Relaxed crystal structures

Sc2WTe5 (P63/mmc), relaxed in r2SCAN+rVV10:
{"group": "P6_3/mmc", "cell": {"a": 3.862, "c": 34.358}, "sites": [["Sc", "4f", "1/3", "2/3", 0.0572], ["W", "2c", "1/3", "2/3", 0.25], ["Te", "2a", 0, 0, 0], ["Te", "4e", 0, 0, 0.2009], ["Te", "4f", "1/3", "2/3", 0.6058]]}

Sc2WTe5 (P312), relaxed in r2SCAN+rVV10:
{"group": "P312", "cell": {"a": 7.112, "c": 21.281}, "sites": [["Sc", "1c", "1/3", "2/3", 0], ["Sc", "1e", "2/3", "1/3", 0], ["Sc", "6l", 0.6654, 0.0014, 0.1678], ["Te", "6l", 0.3342, 0, 0.0791], ["Te", "2g", 0, 0, 0.2398], ["Te", "2h", "1/3", "2/3", 0.2395], ["Te", "2i", "2/3", "1/3", 0.2416], ["W", "1b", 0, 0, 0.5], ["W", "3k", 0.5015, 0.4985, 0.5], ["Te", "2h", "1/3", "2/3", 0.4171], ["Te", "6l", 0.8335, 0.6672, 0.4153]]}

Sc2WTe5 (C2/m), relaxed in r2SCAN+rVV10:
{"group": "C2/m", "cell": {"a": 33.809, "b": 3.858, "c": 7.289, "beta": 106.81}, "sites": [["Sc", "2a", 0, 0, 0], ["Sc", "2d", 0, 0.5, 0.5], ["Sc", "4i", 0.3893, 0, -0.0072], ["W", "4i", 0.7832, 0, 0.9895], ["Te", "4i", 0.9455, 0, 0.2574], ["Te", "4i", 0.5529, 0, 0.2497], ["Te", "4i", 0.3363, 0, 0.2295], ["Te", "4i", 0.1588, 0, 0.2456], ["Te", "4i", 0.7493, 0, 0.2774]]}

Sc2WTe5 (P-1), relaxed in r2SCAN+rVV10:
{"group": "P-1", "cell": {"a": 7.059, "b": 7.168, "c": 21.239, "alpha": 90.83, "beta": 84.92, "gamma": 119.49}, "sites": [["Sc", "2i", 0.3341, 0.6682, 0], ["Sc", "2i", 0.6083, -0.0191, 0.1679], ["Sc", "2i", 0.9461, 0.6422, 0.1688], ["Sc", "2i", 0.285, 0.3192, 0.1687], ["Te", "2i", 0.3069, -0.0091, 0.0791], ["Te", "2i", 0.9766, 0.3265, 0.0796], ["Te", "2i", 0.6411, 0.6555, 0.0796], ["Te", "2i", 0.9262, -0.0269, 0.2382], ["Te", "2i", 0.259, 0.6401, 0.2428], ["Te", "2i", 0.5911, 0.3043, 0.2427], ["W", "2i", 0.7875, 0.8233, 0.4949], ["W", "2i", 0.2876, 0.8222, 0.4953], ["Te", "2i", 0.1163, 0.9284, 0.402], ["Te", "2i", 0.6141, 0.9283, 0.402], ["Te", "2i", 0.1101, 0.4328, 0.4307], ["Te", "2i", 0.61, 0.4341, 0.4309]]}

Sc2WTe5 (P1), relaxed in r2SCAN+rVV10:
{"group": "P1", "cell": {"a": 7.078, "b": 7.169, "c": 41.748, "alpha": 87.15, "beta": 88.21, "gamma": 119.58}, "sites": [["Sc", "1a", 0.333, 0.667, 0], ["Sc", "1a", 0.667, 0.3349, 0], ["Sc", "1a", 0.6355, 0.9667, 0.0802], ["Sc", "1a", 0.3015, 0.2991, 0.0801], ["Sc", "1a", 0.93, 0.2546, 0.1606], ["Sc", "1a", 0.5989, 0.5878, 0.1605], ["Sc", "1a", 0.8905, 0.8791, 0.2461], ["Sc", "1a", 0.2287, 0.5403, 0.2465], ["Sc", "1a", 0.5671, 0.2168, 0.2463], ["Sc", "1a", 0.3704, 0.0472, 0.9198], ["Sc", "1a", 0.0368, 0.3795, 0.9199], ["Sc", "1a", 0.0684, 0.7488, 0.8395], ["Sc", "1a", 0.4041, 0.4156, 0.8394], ["Sc", "1a", 0.1109, 0.1258, 0.7539], ["Sc", "1a", 0.7721, 0.4637, 0.7538], ["Sc", "1a", 0.4342, 0.7874, 0.7535], ["Te", "1a", 0.3181, 0.9842, 0.0403], ["Te", "1a", 0.984, 0.3171, 0.0402], ["Te", "1a", 0.6506, 0.6497, 0.0402], ["Te", "1a", 0.9505, 0.9448, 0.1207], ["Te", "1a", 0.2834, 0.6084, 0.1206], ["Te", "1a", 0.615, 0.2757, 0.1208], ["Te", "1a", 0.5812, 0.9006, 0.2012], ["Te", "1a", 0.9151, 0.5673, 0.2012], ["Te", "1a", 0.2487, 0.2373, 0.2014], ["Te", "1a", 0.2155, 0.8616, 0.2818], ["Te", "1a", 0.8801, 0.1921, 0.284], ["Te", "1a", 0.5485, 0.527, 0.2841], ["Te", "1a", 0.6852, 0.0245, 0.9597], ["Te", "1a", 0.0183, 0.6901, 0.9598], ["Te", "1a", 0.3522, 0.3574, 0.9598], ["Te", "1a", 0.0539, 0.0659, 0.8793], ["Te", "1a", 0.7203, 0.3969, 0.8792], ["Te", "1a", 0.3845, 0.7294, 0.8794], ["Te", "1a", 0.4193, 0.1024, 0.7988], ["Te", "1a", 0.0885, 0.4392, 0.7986], ["Te", "1a", 0.7521, 0.7691, 0.7988], ["Te", "1a", 0.7863, 0.1441, 0.7182], ["Te", "1a", 0.1198, 0.8118, 0.7159], ["Te", "1a", 0.4533, 0.4768, 0.716], ["W", "1a", 0.1024, 0.673, 0.4118], ["W", "1a", 0.6014, 0.6716, 0.4121], ["W", "1a", 0.5276, 0.0245, 0.4172], ["W", "1a", 0.0265, 0.0243, 0.4172], ["Te", "1a", 0.4213, 0.7914, 0.3647], ["Te", "1a", 0.9187, 0.791, 0.3648], ["Te", "1a", 0.2088, -0.0951, 0.4644], ["Te", "1a", 0.7084, -0.0953, 0.4645], ["Te", "1a", 0.4165, 0.2898, 0.3794], ["Te", "1a", 0.9174, 0.2912, 0.3795], ["Te", "1a", 0.2119, 0.4067, 0.4492], ["Te", "1a", 0.7127, 0.4068, 0.4492], ["W", "1a", 0.7045, 0.4414, 0.5828], ["W", "1a", 0.2055, 0.4412, 0.5828], ["W", "1a", 0.2752, 0.0834, 0.5879], ["W", "1a", 0.7755, 0.0845, 0.5882], ["Te", "1a", 0.4277, 0.369, 0.5355], ["Te", "1a", -0.0724, 0.3691, 0.5356], ["Te", "1a", 0.5513, 0.1556, 0.6353], ["Te", "1a", 0.0535, 0.1553, 0.6352], ["Te", "1a", 0.4185, -0.1444, 0.5508], ["Te", "1a", 0.9177, -0.1443, 0.5508], ["Te", "1a", 0.5625, 0.6703, 0.6205], ["Te", "1a", 0.0619, 0.6687, 0.6206]]}

Sc2Te3 (C2/c), no spin, relaxed in r2SCAN+rVV10:
{"group": "C2/c", "cell": {"a": 7.185, "b": 12.358, "c": 7.094, "beta": 109.49}, "sites": [["Sc", "4e", 0, 0.2504, 0.25], ["Sc", "4e", 0, 0.5859, 0.25], ["Te", "4c", 0.25, 0.25, 0], ["Te", "8f", 0.2472, 0.4163, 0.5008]]}

Sc2WTe5 (P1), relaxed in r2SCAN+rVV10:
{"group": "P1", "cell": {"a": 7.074, "b": 7.166, "c": 20.947, "alpha": 96.22, "beta": 83.79, "gamma": 119.64}, "sites": [["Sc", "1a", 0.3341, 0.6682, 0], ["Sc", "1a", 0.9223, 0.3965, 0.3258], ["Sc", "1a", 0.6315, 1.0376, 0.1681], ["Sc", "1a", 0.9647, 0.6975, 0.1688], ["Sc", "1a", 0.2964, 0.372, 0.1663], ["Sc", "1a", 0.366, -0.0364, 0.8417], ["Sc", "1a", 0.0399, 0.3065, 0.843], ["Sc", "1a", 0.6975, 0.6386, 0.8416], ["Te", "1a", 0.312, 1.0159, 0.0895], ["Te", "1a", 0.9795, 0.3536, 0.087], ["Te", "1a", 0.6495, 0.6895, 0.0894], ["Te", "1a", 0.6834, -0.0125, 0.9276], ["Te", "1a", 0.0149, 0.6546, 0.9273], ["Te", "1a", 0.3536, 0.3215, 0.9277], ["Te", "1a", 0.9548, 1.0588, 0.2497], ["Te", "1a", 0.2789, 0.7169, 0.254], ["Te", "1a", 0.6075, 0.3846, 0.2521], ["Te", "1a", 0.0504, -0.0443, 0.7648], ["Te", "1a", 0.7165, 0.2874, 0.7666], ["Te", "1a", 0.3811, 0.6167, 0.7614], ["W", "1a", 0.8971, 0.9555, 0.5028], ["W", "1a", 0.3604, 0.9515, 0.5046], ["W", "1a", 0.3116, 0.3115, 0.5116], ["W", "1a", 0.791, 0.2985, 0.5165], ["Te", "1a", 0.2038, 1.0356, 0.4059], ["Te", "1a", 0.6844, 1.0143, 0.4116], ["Te", "1a", 0.186, 0.5394, 0.4408], ["Te", "1a", 0.7058, 0.5431, 0.4391], ["Te", "1a", 0.9913, 0.2342, 0.6079], ["Te", "1a", 0.4766, 0.2311, 0.6105], ["Te", "1a", 0.9812, 0.7149, 0.5822], ["Te", "1a", 0.4927, 0.7247, 0.577]]}

Sc2WTe5 (P1), relaxed in r2SCAN+rVV10:
{"group": "P1", "cell": {"a": 7.095, "b": 7.18, "c": 41.289, "alpha": 90.13, "beta": 87.7, "gamma": 119.74}, "sites": [["Sc", "1a", 0.334, 0.668, 0], ["Sc", "1a", 0.9424, 0.3048, 0.1636], ["Sc", "1a", 0.6412, 0.9898, 0.083], ["Sc", "1a", 0.9772, 0.6521, 0.0833], ["Sc", "1a", 0.3084, 0.3268, 0.0822], ["Sc", "1a", 0.3579, 0.0114, 0.9196], ["Sc", "1a", 0.0285, 0.3488, 0.9199], ["Sc", "1a", 0.6871, 0.6782, 0.9195], ["Sc", "1a", 0.3819, 0.3561, 0.8368], ["Sc", "1a", 0.0757, 0.0357, 0.7566], ["Sc", "1a", 0.4048, 0.6982, 0.7565], ["Sc", "1a", 0.7342, 0.365, 0.7563], ["Sc", "1a", 0.4288, 0.0431, 0.6736], ["Sc", "1a", 0.7797, 0.0505, 0.593], ["Sc", "1a", 0.1206, 0.7256, 0.5932], ["Sc", "1a", 0.4543, 0.3844, 0.5936], ["Te", "1a", 0.3189, 0.9918, 0.0427], ["Te", "1a", 0.9865, 0.3304, 0.0418], ["Te", "1a", 0.6556, 0.665, 0.0427], ["Te", "1a", 0.9703, -0.0104, 0.1233], ["Te", "1a", 0.295, 0.6464, 0.1258], ["Te", "1a", 0.6259, 0.3152, 0.1244], ["Te", "1a", 0.6788, 0.0056, 0.9612], ["Te", "1a", 0.0125, 0.6744, 0.9611], ["Te", "1a", 0.3475, 0.3414, 0.9616], ["Te", "1a", 0.0369, 0.0205, 0.8795], ["Te", "1a", 0.3679, 0.683, 0.8785], ["Te", "1a", 0.7018, 0.3514, 0.8795], ["Te", "1a", 0.3943, 0.0283, 0.7984], ["Te", "1a", 0.0593, 0.3605, 0.7979], ["Te", "1a", 0.7266, 0.6927, 0.798], ["Te", "1a", 0.749, 0.0377, 0.7164], ["Te", "1a", 0.0835, 0.7066, 0.7164], ["Te", "1a", 0.4152, 0.3706, 0.7154], ["Te", "1a", 0.1049, 0.0481, 0.6356], ["Te", "1a", 0.4392, 0.7145, 0.6357], ["Te", "1a", 0.7751, 0.38, 0.6356], ["Te", "1a", 0.462, 0.0601, 0.5527], ["Te", "1a", 0.129, 0.3932, 0.5556], ["Te", "1a", 0.7942, 0.7239, 0.5538], ["W", "1a", 0.9452, 0.8263, 0.2506], ["W", "1a", 0.391, 0.8214, 0.2517], ["W", "1a", 0.3532, 0.1814, 0.2551], ["W", "1a", 0.8184, 0.1645, 0.2577], ["Te", "1a", 0.2417, 0.9402, 0.2013], ["Te", "1a", 0.7155, 0.9069, 0.2059], ["Te", "1a", 0.2163, 0.4246, 0.2199], ["Te", "1a", 0.7414, 0.4323, 0.2182], ["Te", "1a", 0.0331, 0.0774, 0.3028], ["Te", "1a", 0.5146, 0.0675, 0.3053], ["Te", "1a", 0.0214, 0.5649, 0.2909], ["Te", "1a", 0.539, 0.5811, 0.2869], ["W", "1a", 0.5334, 0.6464, 0.4246], ["W", "1a", 0.0319, 0.6463, 0.4245], ["W", "1a", 0.1048, 0.2932, 0.43], ["W", "1a", 0.6039, 0.2911, 0.4295], ["Te", "1a", 0.2497, 0.5579, 0.3769], ["Te", "1a", 0.749, 0.5582, 0.3767], ["Te", "1a", 0.3888, 0.3794, 0.4775], ["Te", "1a", 0.8854, 0.3798, 0.4775], ["Te", "1a", 0.2409, 0.0501, 0.3924], ["Te", "1a", 0.7427, 0.05, 0.3923], ["Te", "1a", 0.3948, 0.888, 0.4621], ["Te", "1a", 0.8955, 0.889, 0.4619]]}

Sc2WTe5 (P1), relaxed in r2SCAN+rVV10:
{"group": "P1", "cell": {"a": 10.467, "b": 6.737, "c": 10.912, "alpha": 90.26, "beta": 110.36, "gamma": 71.98}, "sites": [["W", "1a", 0.057, 0.019, 0], ["W", "1a", 0.3637, 0.8652, -0.0138], ["W", "1a", 0.2049, 0.3126, -0.0111], ["Te", "1a", 0.3029, 0.0087, 0.191], ["Te", "1a", 0.6453, 0.8402, 0.1336], ["Te", "1a", 0.0707, 0.6365, 0.1307], ["Te", "1a", 0.4413, 0.4492, 0.1214], ["Te", "1a", 0.8704, 0.2245, 0.1303], ["Sc", "1a", 0.1267, 0.2771, 0.3186], ["Sc", "1a", 0.9231, 0.8658, 0.3063], ["Sc", "1a", 0.7118, 0.4696, 0.296], ["Te", "1a", 0.1852, 0.9059, 0.4803], ["Te", "1a", 0.5948, 0.6915, 0.4813], ["Te", "1a", -0.0149, 0.5016, 0.4788], ["Te", "1a", 0.3874, 0.3085, 0.4863], ["Te", "1a", 0.7872, 0.1129, 0.4782], ["Sc", "1a", 0.4544, 0.9241, 0.6401], ["Sc", "1a", 0.8541, 0.758, 0.6392], ["Sc", "1a", 0.6384, 0.3388, 0.6585], ["Te", "1a", 0.3192, 0.1682, 0.8118], ["Te", "1a", 0.7454, 0.9533, 0.8285], ["Te", "1a", 0.1429, 0.7244, 0.8463], ["Te", "1a", 0.5179, 0.5806, 0.8294], ["Te", "1a", 0.9411, 0.3423, 0.819]]}

Sc2ZrTe5 (P1), no spin, relaxed in r2SCAN+rVV10:
{"group": "P1", "cell": {"a": 10.857, "b": 7.063, "c": 10.939, "alpha": 90.17, "beta": 110.91, "gamma": 71.35}, "sites": [["Zr", "1a", 0.057, 0.019, 0], ["Zr", "1a", 0.482, 0.8069, -0.0002], ["Zr", "1a", 0.2701, 0.4113, -0.0025], ["Te", "1a", 0.327, 0.0494, 0.1637], ["Te", "1a", 0.7274, 0.8514, 0.1717], ["Te", "1a", 0.1255, 0.6527, 0.1617], ["Te", "1a", 0.5221, 0.4585, 0.1665], ["Te", "1a", 0.928, 0.2524, 0.1665], ["Sc", "1a", 0.2022, 0.277, 0.3431], ["Sc", "1a", 0.996, 0.8878, 0.3363], ["Sc", "1a", 0.7882, 0.4899, 0.3325], ["Te", "1a", 0.2578, 0.9181, 0.4946], ["Te", "1a", 0.6616, 0.7134, 0.5037], ["Te", "1a", 0.0567, 0.5209, 0.4977], ["Te", "1a", 0.4585, 0.3136, 0.5025], ["Te", "1a", 0.8591, 0.1189, 0.4999], ["Sc", "1a", 0.5129, 0.9533, 0.6593], ["Sc", "1a", 0.9245, 0.7537, 0.6625], ["Sc", "1a", 0.7174, 0.3486, 0.6628], ["Te", "1a", 0.3941, 0.1827, 0.8363], ["Te", "1a", 0.7932, 0.981, 0.832], ["Te", "1a", 0.1945, 0.7882, 0.8339], ["Te", "1a", 0.5892, 0.5861, 0.8289], ["Te", "1a", 0.9948, 0.3825, 0.8358]]}

Sc2ZrTe5 (C2/m), no spin, relaxed in r2SCAN+rVV10:
{"group": "C2/m", "cell": {"a": 35.253, "b": 4.078, "c": 7.17, "beta": 107.62}, "sites": [["Sc", "2a", 0, 0, 0], ["Sc", "2d", 0, 0.5, 0.5], ["Sc", "4i", 0.394, 0, -0.0091], ["Zr", "4i", 0.7991, 0, 1.0022], ["Te", "4i", 0.9485, 0, 0.2573], ["Te", "4i", 0.55, 0, 0.247], ["Te", "4i", 0.3477, 0, 0.2539], ["Te", "4i", 0.1502, 0, 0.2518], ["Te", "4i", 0.7489, 0, 0.2554]]}

Sc2WTe5 (P-1), relaxed in r2SCAN+rVV10:
{"group": "P-1", "cell": {"a": 7.073, "b": 14.343, "c": 20.994, "alpha": 97.76, "beta": 83.48, "gamma": 119.54}, "sites": [["Sc", "1a", 0, 0, 0], ["Sc", "1c", 0, 0.5, 0], ["Sc", "2i", 0.6378, 0.0171, 0.1644], ["Sc", "2i", 0.6406, 0.5285, 0.1617], ["Sc", "2i", 0.9647, 0.3591, 0.1575], ["Sc", "2i", 0.9761, 0.8599, 0.1652], ["Sc", "2i", 0.2892, 0.1839, 0.161], ["Sc", "2i", 0.3138, 0.6968, 0.1636], ["Sc", "2i", 0.5956, 0.3787, 0.3122], ["Te", "2i", 0.3215, 0.0121, 0.0803], ["Te", "2i", 0.3182, 0.5133, 0.081], ["Te", "2i", 0.9764, 0.1763, 0.0803], ["Te", "2i", 0.9881, 0.6781, 0.0808], ["Te", "2i", 0.6466, 0.3464, 0.0788], ["Te", "2i", 0.6558, 0.8449, 0.0794], ["Te", "2i", 0.9595, 0.0371, 0.2448], ["Te", "2i", 0.9551, 0.5354, 0.2463], ["Te", "2i", 0.2788, 0.368, 0.2413], ["Te", "2i", 0.2927, 0.8693, 0.2442], ["Te", "2i", 0.6299, 0.2065, 0.2411], ["Te", "2i", 0.6274, 0.703, 0.2413], ["W", "2i", 0.5439, 0.1622, 0.4933], ["W", "2i", 0.5499, 0.6639, 0.4936], ["W", "2i", 0.0309, 0.1589, 0.495], ["W", "2i", 0.026, 0.6614, 0.4972], ["Te", "2i", 0.8548, 0.193, 0.3981], ["Te", "2i", 0.86, 0.6982, 0.3986], ["Te", "2i", 0.3433, 0.1891, 0.3999], ["Te", "2i", 0.3459, 0.6935, 0.4022], ["Te", "2i", 0.847, 0.4519, 0.4324], ["Te", "2i", 0.8464, 0.9501, 0.43], ["Te", "2i", 0.363, 0.4539, 0.4284], ["Te", "2i", 0.354, 0.9524, 0.4301]]}
